Relaxed structures: Fm-3m K2S(110) on P42/ncm AuBr(001)

4 cells of K2S(110) on 9 of AuBr(001), with [1-11] along [100]; the film is strained by +4.3% and −1.6% in the plane and −0.9% along its normal. The learned potential PET-MAD placed the film on the substrate, for up to three pairs of terminations. DFT then relaxed up to 6 Å on each side of the interface, with the rest of the substrate held and the rest of the film rigid, and the same atoms of each slab alone.

The interface (54 Au, 54 Br, 56 K and 28 S atoms), relaxed in r2SCAN+rVV10:
192
Lattice="-12.5509 0 0 -4.1836 -12.5509 0 0 0 48" pbc="T T F"
Br -12.549 -10.462 6.601
Br -8.365 -10.462 6.601
Br -4.181 -10.462 6.601
Br -12.549 -6.278 6.601
Br -8.365 -6.278 6.601
Br -4.181 -6.278 6.601
Br -12.549 -2.094 6.601
Br -8.365 -2.094 6.601
Br -4.181 -2.094 6.601
Au -15.687 -11.51 8.593
Au -11.503 -11.51 8.593
Au -7.319 -11.51 8.593
Au -13.593 -9.42 8.596
Au -9.41 -9.42 8.596
Au -5.226 -9.42 8.596
Au -11.503 -7.326 8.593
Au -7.319 -7.326 8.593
Au -3.136 -7.326 8.593
Au -13.593 -5.236 8.596
Au -9.41 -5.236 8.596
Au -5.226 -5.236 8.596
Au -11.503 -3.142 8.593
Au -7.319 -3.142 8.593
Au -3.136 -3.142 8.593
Au -9.41 -1.053 8.596
Au -5.226 -1.053 8.596
Au -1.042 -1.053 8.596
Br -14.64 -8.375 10.58
Br -10.456 -8.375 10.58
Br -6.273 -8.375 10.58
Br -10.456 -4.191 10.58
Br -6.273 -4.191 10.58
Br -2.089 -4.191 10.58
Br -10.456 -0.007 10.58
Br -6.273 -0.007 10.58
Br -2.089 -0.007 10.58
Br -12.551 -10.459 12.882
Br -8.367 -10.459 12.882
Br -4.184 -10.459 12.882
Br -12.551 -6.275 12.882
Br -8.367 -6.275 12.882
Br -4.184 -6.275 12.882
Br -12.551 -2.092 12.882
Br -8.367 -2.092 12.882
Br -4.184 -2.092 12.882
Au -13.597 -11.505 14.868
Au -9.413 -11.505 14.868
Au -5.23 -11.505 14.868
Au -11.505 -9.413 14.868
Au -7.321 -9.413 14.868
Au -3.138 -9.413 14.868
Au -13.597 -7.321 14.868
Au -9.413 -7.321 14.868
Au -5.23 -7.321 14.868
Au -11.505 -5.23 14.868
Au -7.321 -5.23 14.868
Au -3.138 -5.23 14.868
Au -9.413 -3.138 14.868
Au -5.23 -3.138 14.868
Au -1.046 -3.138 14.868
Au -11.505 -1.046 14.868
Au -7.321 -1.046 14.868
Au -3.138 -1.046 14.868
Br -14.643 -8.367 16.854
Br -10.459 -8.367 16.854
Br -6.276 -8.367 16.854
Br -10.459 -4.184 16.854
Br -6.276 -4.184 16.854
Br -2.092 -4.184 16.854
Br -10.459 0 16.854
Br -6.275 0 16.854
Br -2.092 0 16.854
Br -12.491 -10.534 19.123
Br -4.209 -6.229 19.063
Br -12.504 -2.137 19.08
Br -4.15 -10.491 19.162
Br -8.403 -10.372 19.18
Br -12.512 -6.291 19.184
Br -8.36 -6.334 19.189
Br -8.354 -2.051 19.227
Br -4.145 -2.143 19.193
Au -3.109 -7.291 20.988
Au -0.987 -1.096 21.049
Au -7.301 -11.478 21.08
Au -13.523 -9.432 21.051
Au -5.218 -9.377 21.108
Au -9.398 -5.189 21.13
Au -5.217 -5.229 21.101
Au -11.406 -3.169 21.076
Au -5.231 -1.017 21.13
Au -11.396 -11.555 21.161
Au -15.664 -11.487 21.178
Au -9.413 -9.35 21.224
Au -7.25 -7.367 21.198
Au -11.447 -7.28 21.198
Au -13.543 -5.185 21.152
Au -3.093 -3.181 21.204
Au -7.253 -3.128 21.167
Au -9.382 -0.969 21.216
Br -14.517 -8.233 22.97
Br -2.088 -0.09 23.021
Br -10.146 -3.866 23.148
Br -14.687 -12.513 23.235
Br -10.191 -12.394 23.236
Br -6.087 -8.341 23.227
Br -6.274 -4.301 23.168
Br -2.033 -4.236 23.226
Br -10.493 -8.338 23.271
K -3.981 -6.043 25.632
K -12.358 -2.89 25.727
K -8.166 -9.169 25.811
K -10.295 -5.831 25.847
K -12.363 -12.3 25.859
K -6.074 -2.563 25.931
K -6.074 -11.968 26.133
K -14.46 -8.918 26.094
S -13.41 -5.917 26.071
S -9.223 -2.784 26.076
S -9.206 -12.161 26.178
S -5.017 -9.03 26.161
S -9.189 -7.487 28.411
S -5.01 -4.338 28.395
S -0.811 -1.224 28.447
S -13.365 -10.644 28.465
K -12.324 -7.493 28.528
K -6.033 -7.396 28.534
K -8.164 -4.402 28.499
K -1.866 -4.321 28.494
K -10.231 -1.2 28.525
K -3.949 -10.676 28.589
K -10.23 -10.549 28.57
K -3.965 -1.29 28.568
K -12.338 -12.217 31.072
S -9.179 -12.202 31.073
K -6.018 -12.181 31.071
K -8.154 -9.079 31.072
S -4.995 -9.064 31.073
K -14.385 -9.044 31.071
S -13.363 -5.926 31.073
K -10.202 -5.906 31.071
K -3.97 -5.941 31.072
K -12.338 -2.803 31.072
S -9.179 -2.789 31.073
K -6.018 -2.768 31.071
S -13.363 -10.633 33.653
K -10.202 -10.613 33.651
K -3.97 -10.648 33.652
K -12.338 -7.51 33.652
S -9.179 -7.495 33.653
K -6.018 -7.475 33.651
K -8.154 -4.372 33.652
S -4.995 -4.357 33.653
K -1.835 -4.337 33.651
K -10.202 -1.199 33.651
K -3.97 -1.235 33.652
S -0.812 -1.22 33.653
K -12.338 -12.217 36.232
S -9.179 -12.202 36.233
K -6.018 -12.181 36.231
K -8.154 -9.079 36.232
S -4.995 -9.064 36.233
K -14.385 -9.044 36.231
S -13.363 -5.926 36.233
K -10.202 -5.906 36.231
K -3.97 -5.941 36.232
K -12.338 -2.803 36.232
S -9.179 -2.789 36.233
K -6.018 -2.768 36.231
K -3.954 -10.672 38.748
K -12.321 -7.534 38.748
K -8.137 -4.396 38.748
K -3.954 -1.259 38.748
K -10.213 -10.597 38.753
K -6.029 -7.46 38.753
K -1.845 -4.322 38.753
K -10.213 -1.184 38.753
S -13.361 -10.635 38.873
S -9.177 -7.498 38.873
S -4.994 -4.36 38.873
S -0.81 -1.222 38.873
S -9.176 -12.208 41.176
S -4.992 -9.07 41.176
S -13.36 -5.933 41.176
S -9.176 -2.795 41.176
K -12.271 -12.367 41.355
K -6.077 -12.042 41.355
K -8.087 -9.23 41.355
K -14.444 -8.904 41.355
K -3.904 -6.092 41.355
K -10.261 -5.766 41.355
K -12.271 -2.954 41.355
K -6.077 -2.629 41.355

The strained slab of Fm-3m K2S(110) alone (56 K and 28 S atoms), relaxed in r2SCAN+rVV10:
84
Lattice="-12.5509 0 0 -4.1836 -12.5509 0 0 0 28.8" pbc="T T F"
K -12.26 -12.338 6.698
K -6.057 -12.012 6.704
K -8.079 -9.2 6.699
K -14.429 -8.873 6.703
K -3.899 -6.063 6.702
K -10.246 -5.735 6.703
K -12.263 -2.928 6.701
K -6.058 -2.599 6.703
S -9.159 -12.18 6.885
S -4.979 -9.041 6.884
S -13.349 -5.903 6.885
S -9.161 -2.767 6.884
S -13.345 -10.609 9.179
S -9.162 -7.471 9.18
S -4.979 -4.333 9.183
S -0.794 -1.196 9.183
K -3.939 -10.652 9.297
K -10.198 -10.564 9.301
K -12.306 -7.518 9.298
K -6.015 -7.427 9.303
K -8.12 -4.379 9.301
K -1.83 -4.287 9.303
K -3.936 -1.239 9.299
K -10.198 -1.15 9.301
K -12.321 -12.195 11.819
S -9.162 -12.181 11.82
K -6.002 -12.16 11.818
K -8.137 -9.058 11.819
K -14.369 -9.022 11.818
S -4.979 -9.043 11.82
S -13.346 -5.905 11.82
K -10.185 -5.885 11.818
K -3.954 -5.92 11.819
K -12.321 -2.782 11.819
S -9.162 -2.767 11.82
K -6.002 -2.747 11.818
S -13.346 -10.612 14.399
K -10.185 -10.591 14.398
K -3.954 -10.627 14.399
K -12.321 -7.489 14.399
S -9.162 -7.474 14.399
K -6.002 -7.454 14.398
K -8.137 -4.351 14.399
S -4.979 -4.336 14.399
K -1.818 -4.316 14.398
K -10.185 -1.178 14.398
K -3.954 -1.213 14.399
S -0.795 -1.198 14.399
K -12.321 -12.195 16.979
S -9.162 -12.181 16.979
K -6.002 -12.16 16.977
K -8.137 -9.058 16.979
K -14.369 -9.022 16.977
S -4.979 -9.043 16.979
S -13.346 -5.905 16.979
K -10.185 -5.885 16.977
K -3.954 -5.92 16.979
K -12.321 -2.782 16.979
S -9.162 -2.767 16.979
K -6.002 -2.747 16.977
K -3.937 -10.651 19.495
K -10.196 -10.576 19.499
K -12.304 -7.513 19.495
K -6.013 -7.438 19.499
K -8.121 -4.375 19.495
K -1.829 -4.301 19.499
K -10.196 -1.163 19.499
K -3.937 -1.237 19.495
S -13.345 -10.614 19.62
S -9.161 -7.476 19.62
S -4.977 -4.339 19.62
S -0.793 -1.201 19.62
S -9.16 -12.187 21.923
S -4.976 -9.049 21.923
S -13.343 -5.911 21.923
S -9.16 -2.774 21.923
K -12.255 -12.346 22.102
K -6.061 -12.021 22.102
K -8.071 -9.208 22.102
K -14.428 -8.883 22.102
K -3.887 -6.071 22.102
K -10.244 -5.745 22.102
K -12.255 -2.933 22.102
K -6.061 -2.607 22.102
